Relaxed structures from a DFT study of an adlayer of atomic H on Ni/Si-terminated NiSi(010) (axes b < a < c)

They can include metastable forms and reference structures, such as a clean host or a free molecule. Learned potentials proposed many of the starting structures, and made any amorphous part.

A slab (H27Ni40Si40), relaxed in rev-vdW-DF2 with the first 32 atoms held:
107
Lattice="11.2008 0 0 -5.6004 10.3126 0 0 0 22.5" pbc="T T F"
Ni 1.742 0.04 6
Ni 7.342 0.04 6
Si -0.473 0.931 6
Si 5.128 0.931 6
Ni 1.058 2.618 6
Ni 6.659 2.618 6
Si 3.273 3.509 6
Si 8.873 3.509 6
Ni 1.742 5.196 6
Ni 7.343 5.196 6
Si -0.473 6.087 6
Si 5.128 6.087 6
Ni 1.058 7.774 6
Ni 6.659 7.774 6
Si -2.328 8.666 6
Si 3.273 8.666 6
Si 2.328 1.647 7.682
Si 7.928 1.647 7.682
Ni -1.058 2.538 7.682
Ni 4.542 2.538 7.682
Si 0.473 4.225 7.682
Si 6.073 4.225 7.682
Ni -1.742 5.117 7.682
Ni 3.858 5.117 7.682
Si -3.273 6.803 7.682
Si 2.328 6.803 7.682
Ni -1.058 7.695 7.682
Ni 4.542 7.695 7.682
Si 0.473 9.382 7.682
Si 6.073 9.382 7.682
Ni -1.742 10.273 7.682
Ni 3.858 10.273 7.682
Si 5.117 0.93 9.328
Si -0.439 0.959 9.325
Ni 6.601 2.629 9.302
Ni 1.058 2.654 9.328
Si 8.841 3.552 9.323
Si -2.329 8.637 9.342
Ni 7.335 0.015 9.396
Ni 1.767 0.052 9.383
Si 3.294 3.54 9.367
Ni 1.749 5.231 9.421
Ni 7.309 5.222 9.436
Si -0.459 6.099 9.367
Si 5.095 6.13 9.397
Ni 1.088 7.77 9.365
Ni 6.649 7.795 9.377
Si 3.321 8.654 9.392
Si 7.935 1.718 10.896
Ni 9.489 0 10.956
Si 2.361 1.746 10.977
Ni -1.1 2.55 10.989
Si 0.5 4.136 11.036
Si 6.001 4.169 11.009
Si -3.267 6.895 11.047
Si 0.408 9.311 10.961
Si 6.027 9.422 10.986
Ni -1.759 10.251 10.993
Ni 4.593 2.468 11.089
Ni -1.667 5.133 11.05
Ni 3.857 5.117 11.07
Si 2.353 6.924 11.107
Ni -1.057 7.63 11.053
Ni 4.602 7.671 11.169
Ni 7.374 5.139 12.404
Ni 1.773 10.294 12.444
H -0.959 8.069 12.524
H 8.955 0.066 12.644
Ni 1.685 0.24 12.588
Si 5.249 0.843 12.61
H 3.457 5.208 12.639
H -2.39 9.938 12.614
Ni 6.82 2.533 12.7
Si 8.911 3.446 12.708
H -2.237 5.209 12.677
Ni 1.725 5.192 12.652
Si -0.297 1.453 12.825
Si 3.613 3.497 12.838
Si -3.175 8.397 12.872
Si 3.583 8.715 12.918
Ni 1.569 2.686 12.991
Si 5.632 6.443 13.046
Si -0.241 6.566 12.998
H 0.343 4.985 13.286
Ni 1.702 7.696 13.328
Ni 5.829 8.701 13.287
H 7.521 1.259 13.469
H 1.137 9.253 13.47
H 2.282 1.418 13.645
H 6.987 5.607 13.823
H 2.231 6.256 13.791
H 1.983 3.938 13.858
H 4.679 0.564 13.973
H 10.036 1.068 13.977
H 0.334 2.614 13.95
H -4.518 9.887 13.961
H -1.626 3.472 14.059
H 4.318 3.714 14.128
H 4.683 5.93 14.085
H -1.208 6.201 14.08
H -2.417 8.088 14.122
H 4.565 9.251 14.119
H 6.566 3.357 14.183
H 6.156 2.663 14.299
H 0.468 7.549 14.274
H 6.246 7.588 14.282
H 2.824 8.011 14.355

A slab (H27Ni40Si40), relaxed in rev-vdW-DF2 with the first 32 atoms held:
107
Lattice="11.2008 0 0 -5.6004 10.3126 0 0 0 22.5" pbc="T T F"
Ni 1.742 0.04 6
Ni 7.342 0.04 6
Si -0.473 0.931 6
Si 5.128 0.931 6
Ni 1.058 2.618 6
Ni 6.659 2.618 6
Si 3.273 3.509 6
Si 8.873 3.509 6
Ni 1.742 5.196 6
Ni 7.343 5.196 6
Si -0.473 6.087 6
Si 5.128 6.087 6
Ni 1.058 7.774 6
Ni 6.659 7.774 6
Si -2.328 8.666 6
Si 3.273 8.666 6
Si 2.328 1.647 7.682
Si 7.928 1.647 7.682
Ni -1.058 2.538 7.682
Ni 4.542 2.538 7.682
Si 0.473 4.225 7.682
Si 6.073 4.225 7.682
Ni -1.742 5.117 7.682
Ni 3.858 5.117 7.682
Si -3.273 6.803 7.682
Si 2.328 6.803 7.682
Ni -1.058 7.695 7.682
Ni 4.542 7.695 7.682
Si 0.473 9.382 7.682
Si 6.073 9.382 7.682
Ni -1.742 10.273 7.682
Ni 3.858 10.273 7.682
Ni 6.642 2.603 9.332
Si 8.863 3.51 9.33
Si -0.453 6.113 9.314
Si 5.143 6.115 9.336
Ni 1.052 7.801 9.323
Si 3.295 8.703 9.346
Ni 1.741 0.066 9.396
Ni 7.323 0.053 9.392
Si -0.501 0.929 9.402
Si 5.089 0.929 9.383
Ni 1.061 2.593 9.396
Si 3.291 3.467 9.369
Ni 1.78 5.181 9.396
Ni 7.346 5.204 9.401
Ni 6.635 7.834 9.372
Si -2.305 8.717 9.367
Si 0.386 4.233 10.918
Si -3.25 6.896 10.948
Si 2.384 6.875 10.923
Si 7.911 1.694 11.023
Ni -1.106 2.545 11.04
Si 6.044 4.16 10.975
Ni -1.719 5.14 10.994
Si 0.465 9.336 11.014
Si 2.297 1.624 11.137
Ni 4.555 2.486 11.12
Ni 3.89 5.103 11.057
Ni -1.027 7.671 11.064
Ni 4.575 7.695 11.094
Si 6.041 9.437 11.073
Ni 3.824 10.248 11.084
Ni -1.647 10.28 11.169
H -0.469 2.001 12.475
Ni 1.687 5.24 12.463
Ni 7.378 5.222 12.485
H -2.251 5.179 12.604
H 5.251 7.673 12.574
Ni -3.786 10.155 12.624
Ni 1.717 10.306 12.577
Ni 0.988 2.821 12.696
Si 3.178 3.401 12.711
H 3.261 5.146 12.684
Si 5.292 5.931 12.672
Si -0.364 6.23 12.742
Ni 1.275 7.71 12.737
H -2.19 10.269 12.741
H 8.966 0.103 12.829
Ni 6.797 2.802 12.792
Si 8.937 3.425 12.79
Si -2.201 8.502 12.807
Si 3.314 8.664 12.769
Ni 6.901 7.649 12.852
Si 5.313 1.147 12.999
H 1.02 4.309 13.535
H 1.987 6.455 13.53
H 6.818 4.253 13.626
H 7.663 6.374 13.579
H 7.969 2.293 13.697
H 1.537 8.931 13.666
Si 0.464 0.992 13.847
H 6.447 0.243 13.88
H 0.291 7.652 13.897
H 5.836 2.541 13.971
H -1.49 3.659 14.046
H 4.684 5.848 14.04
H -1.021 5.875 14.037
H 3.74 3.396 14.099
H 3.967 8.537 14.107
H 4.378 0.956 14.153
H -1.555 8.54 14.163
H 1.764 0.163 14.317
H 0.882 2.424 14.385
H 6.507 8.451 14.358
H 6.32 7.689 14.537
H 10.439 0.593 14.589

A slab (H27Ni40Si40), relaxed in rev-vdW-DF2 with the first 32 atoms held:
107
Lattice="11.2008 0 0 -5.6004 10.3126 0 0 0 22.5" pbc="T T F"
Ni 1.742 0.04 6
Ni 7.342 0.04 6
Si -0.473 0.931 6
Si 5.128 0.931 6
Ni 1.058 2.618 6
Ni 6.659 2.618 6
Si 3.273 3.509 6
Si 8.873 3.509 6
Ni 1.742 5.196 6
Ni 7.343 5.196 6
Si -0.473 6.087 6
Si 5.128 6.087 6
Ni 1.058 7.774 6
Ni 6.659 7.774 6
Si -2.328 8.666 6
Si 3.273 8.666 6
Si 2.328 1.647 7.682
Si 7.928 1.647 7.682
Ni -1.058 2.538 7.682
Ni 4.542 2.538 7.682
Si 0.473 4.225 7.682
Si 6.073 4.225 7.682
Ni -1.742 5.117 7.682
Ni 3.858 5.117 7.682
Si -3.273 6.803 7.682
Si 2.328 6.803 7.682
Ni -1.058 7.695 7.682
Ni 4.542 7.695 7.682
Si 0.473 9.382 7.682
Si 6.073 9.382 7.682
Ni -1.742 10.273 7.682
Ni 3.858 10.273 7.682
Ni 6.642 2.606 9.336
Si 8.864 3.525 9.324
Si -0.457 6.124 9.324
Si 5.136 6.112 9.339
Ni 1.05 7.811 9.33
Si 3.287 8.693 9.339
Ni 1.749 0.061 9.396
Ni 7.326 0.054 9.384
Si -0.478 0.919 9.38
Si 5.099 0.917 9.387
Ni 1.063 2.599 9.39
Si 3.283 3.473 9.367
Ni 1.782 5.198 9.391
Ni 7.337 5.199 9.399
Ni 6.631 7.821 9.368
Si -2.315 8.698 9.363
Si 0.401 4.257 10.916
Si 7.94 1.687 10.995
Ni -1.071 2.544 10.992
Si 6.034 4.151 10.986
Ni -1.71 5.144 11.01
Si -3.264 6.876 10.96
Si 2.358 6.911 10.958
Ni 3.837 10.238 11.049
Si 2.286 1.619 11.144
Ni 4.541 2.482 11.111
Ni 3.876 5.121 11.052
Ni -1.046 7.678 11.064
Ni 4.564 7.688 11.089
Si 0.505 9.321 11.05
Si 6.046 9.415 11.062
Ni -1.665 10.265 11.147
H -0.42 1.998 12.432
Ni 7.378 5.164 12.51
Ni 1.673 5.289 12.477
H -2.221 5.143 12.628
H 3.262 5.192 12.644
H 5.279 7.637 12.559
Ni -3.791 10.11 12.622
Ni 7.297 0.095 12.667
H 9.077 0.133 12.703
Ni 1.001 2.866 12.69
Si 3.18 3.442 12.701
Si 8.926 3.414 12.696
Si 5.291 5.914 12.677
H -2.187 10.254 12.724
Ni 6.815 2.68 12.791
Si -0.333 6.352 12.822
Si -2.184 8.487 12.827
Si 3.4 8.743 12.813
Ni 6.934 7.601 12.894
Ni 1.396 7.763 12.873
Si 5.115 1.222 13.015
H 7.69 1.55 13.521
H 0.946 4.349 13.516
H 7.647 6.298 13.625
H 2.088 6.458 13.579
H 0.349 10.295 13.629
H 7.035 4.056 13.669
Si 0.462 1.009 13.784
H 1.811 9.012 13.775
H 0.29 7.618 13.948
H 5.827 2.532 13.983
H -1.614 3.402 14.034
H 4.679 5.829 14.043
H 3.764 3.515 14.079
H -1.048 5.9 14.057
H 4.161 8.702 14.095
H 4.149 1.195 14.164
H -1.517 8.589 14.173
H 1.756 0.162 14.277
H 0.942 2.433 14.333
H 6.553 8.42 14.374
H 10.453 0.676 14.582
H 6.352 7.658 14.557

A slab (H27Ni40Si40), relaxed in rev-vdW-DF2 with the first 32 atoms held:
107
Lattice="11.2008 0 0 -5.6004 10.3126 0 0 0 22.5" pbc="T T F"
Ni 1.742 0.04 6
Ni 7.342 0.04 6
Si -0.473 0.931 6
Si 5.128 0.931 6
Ni 1.058 2.618 6
Ni 6.659 2.618 6
Si 3.273 3.509 6
Si 8.873 3.509 6
Ni 1.742 5.196 6
Ni 7.343 5.196 6
Si -0.473 6.087 6
Si 5.128 6.087 6
Ni 1.058 7.774 6
Ni 6.659 7.774 6
Si -2.328 8.666 6
Si 3.273 8.666 6
Si 2.328 1.647 7.682
Si 7.928 1.647 7.682
Ni -1.058 2.538 7.682
Ni 4.542 2.538 7.682
Si 0.473 4.225 7.682
Si 6.073 4.225 7.682
Ni -1.742 5.117 7.682
Ni 3.858 5.117 7.682
Si -3.273 6.803 7.682
Si 2.328 6.803 7.682
Ni -1.058 7.695 7.682
Ni 4.542 7.695 7.682
Si 0.473 9.382 7.682
Si 6.073 9.382 7.682
Ni -1.742 10.273 7.682
Ni 3.858 10.273 7.682
Ni 6.633 2.612 9.313
Si 8.859 3.514 9.314
Si -0.451 6.116 9.31
Si 5.13 6.12 9.35
Ni 1.058 7.797 9.334
Ni 7.319 0.045 9.418
Ni 1.749 0.057 9.396
Si -0.483 0.928 9.386
Si 5.091 0.924 9.378
Ni 1.067 2.597 9.393
Si 3.291 3.473 9.368
Ni 1.777 5.191 9.392
Ni 7.338 5.209 9.408
Ni 6.636 7.829 9.376
Si -2.293 8.713 9.375
Si 3.301 8.699 9.355
Si 0.398 4.227 10.924
Si 7.946 1.735 10.965
Ni -1.089 2.547 11.022
Si 6.034 4.145 10.982
Ni -1.734 5.13 10.977
Si -3.253 6.892 10.954
Si 2.363 6.877 10.965
Si 0.474 9.321 11.044
Ni 3.853 10.258 11.049
Si 2.303 1.614 11.124
Ni 4.55 2.472 11.113
Ni 3.877 5.101 11.065
Ni -1.023 7.676 11.085
Ni 4.556 7.699 11.131
Si 6.041 9.434 11.078
Ni -1.644 10.275 11.167
Ni 7.372 0.098 12.466
H -0.475 1.99 12.456
Ni 1.698 5.21 12.491
Ni 7.368 5.203 12.484
H -2.263 5.177 12.603
Si -0.372 6.106 12.613
H 5.2 7.687 12.619
Ni -3.785 10.167 12.63
Ni 0.996 2.774 12.689
Si 3.184 3.375 12.714
H 3.263 5.127 12.716
Si 5.279 5.929 12.674
Ni 1.202 7.725 12.711
H -2.189 10.252 12.744
H 8.997 0.123 12.78
Ni 6.834 2.764 12.798
Si 8.963 3.413 12.786
Ni 6.871 7.649 12.839
Si -2.224 8.488 12.802
Si 3.235 8.692 12.776
Si 5.362 1.094 12.969
H 1.909 6.42 13.534
H 1.117 4.246 13.579
H 6.812 4.207 13.616
H 7.633 6.364 13.573
H 8.01 2.278 13.71
H 6.564 0.123 13.799
Si 0.465 0.972 13.892
H 5.866 2.483 13.967
H -1.458 3.677 14.031
H 4.69 5.831 14.05
H -0.961 5.914 13.983
H 3.754 3.336 14.1
H 3.907 8.568 14.113
H 4.491 0.829 14.159
H 0.293 7.986 14.202
H -1.62 8.498 14.178
H 1.024 8.299 14.337
H 1.755 0.15 14.359
H 0.846 2.409 14.414
H 6.495 8.445 14.371
H 6.307 7.685 14.546
H 10.421 0.555 14.593

A slab (H27Ni40Si40), relaxed in rev-vdW-DF2 with the first 32 atoms held:
107
Lattice="11.2008 0 0 -5.6004 10.3126 0 0 0 22.5" pbc="T T F"
Ni 1.742 0.04 6
Ni 7.342 0.04 6
Si -0.473 0.931 6
Si 5.128 0.931 6
Ni 1.058 2.618 6
Ni 6.659 2.618 6
Si 3.273 3.509 6
Si 8.873 3.509 6
Ni 1.742 5.196 6
Ni 7.343 5.196 6
Si -0.473 6.087 6
Si 5.128 6.087 6
Ni 1.058 7.774 6
Ni 6.659 7.774 6
Si -2.328 8.666 6
Si 3.273 8.666 6
Si 2.328 1.647 7.682
Si 7.928 1.647 7.682
Ni -1.058 2.538 7.682
Ni 4.542 2.538 7.682
Si 0.473 4.225 7.682
Si 6.073 4.225 7.682
Ni -1.742 5.117 7.682
Ni 3.858 5.117 7.682
Si -3.273 6.803 7.682
Si 2.328 6.803 7.682
Ni -1.058 7.695 7.682
Ni 4.542 7.695 7.682
Si 0.473 9.382 7.682
Si 6.073 9.382 7.682
Ni -1.742 10.273 7.682
Ni 3.858 10.273 7.682
Ni 1.044 2.635 9.338
Ni 6.635 2.625 9.322
Si 3.292 3.519 9.344
Ni 1.05 7.776 9.339
Ni 6.646 7.8 9.305
Si 3.299 8.707 9.349
Ni 7.329 0.034 9.419
Ni 1.763 0.056 9.421
Si 5.115 0.92 9.375
Si -0.488 0.954 9.354
Si 8.894 3.527 9.358
Ni 1.729 5.2 9.386
Ni 7.367 5.208 9.41
Si -0.505 6.121 9.384
Si 5.143 6.097 9.351
Si -2.298 8.669 9.392
Si 2.419 6.857 10.925
Si 2.386 1.741 10.961
Si 7.924 1.722 10.966
Si 0.453 4.218 11.022
Si 6.011 4.216 10.975
Ni 3.891 5.08 10.976
Si -3.352 6.881 11.005
Ni 4.574 7.705 11.015
Si 0.446 9.305 11.022
Si 6.011 9.383 10.957
Ni -1.046 2.529 11.093
Ni 4.597 2.471 11.097
Ni -1.696 5.136 11.119
Ni 3.869 10.31 11.111
Ni -1.109 7.664 11.198
Ni -1.706 10.252 11.153
H 5.197 7.094 12.356
Ni 1.641 0.119 12.5
Ni 1.878 5.207 12.509
Ni 7.332 5.207 12.497
Ni 7.248 0.059 12.601
H 3.533 5.264 12.637
H 8.926 0.014 12.697
H 3.267 0.077 12.711
Ni 6.796 2.692 12.715
Si 8.899 3.467 12.749
H -1.445 7.32 12.699
Si 3.403 8.599 12.747
Ni 1.292 2.683 12.782
Si 3.427 3.51 12.754
H -2.292 5.252 12.756
Ni 1.351 7.686 12.792
Ni 6.666 7.808 12.775
Si -0.374 1.188 12.859
Si -0.195 6.085 12.885
Si -2.468 8.675 12.909
Si 5.149 1.193 12.984
H 7.691 1.587 13.419
H 6.699 4.2 13.548
H -4.635 9.361 13.47
H 1.901 1.373 13.573
H 2.119 6.444 13.561
H 0.407 10.273 13.627
H 1.547 4.046 13.653
H 1.758 8.937 13.661
H 0.217 2.604 13.89
H 0.297 7.553 13.917
H 5.882 2.478 13.967
H 4.206 1.132 14.149
H -1.732 3.479 14.134
H 4.046 3.567 14.11
H 4.092 8.638 14.066
H 10.18 0.819 14.155
H -0.781 5.605 14.171
H -1.833 8.782 14.269
Si 6.558 6.13 14.421
H 6.227 7.722 14.366
H 5.226 5.653 14.906
H 7.522 6.061 15.565
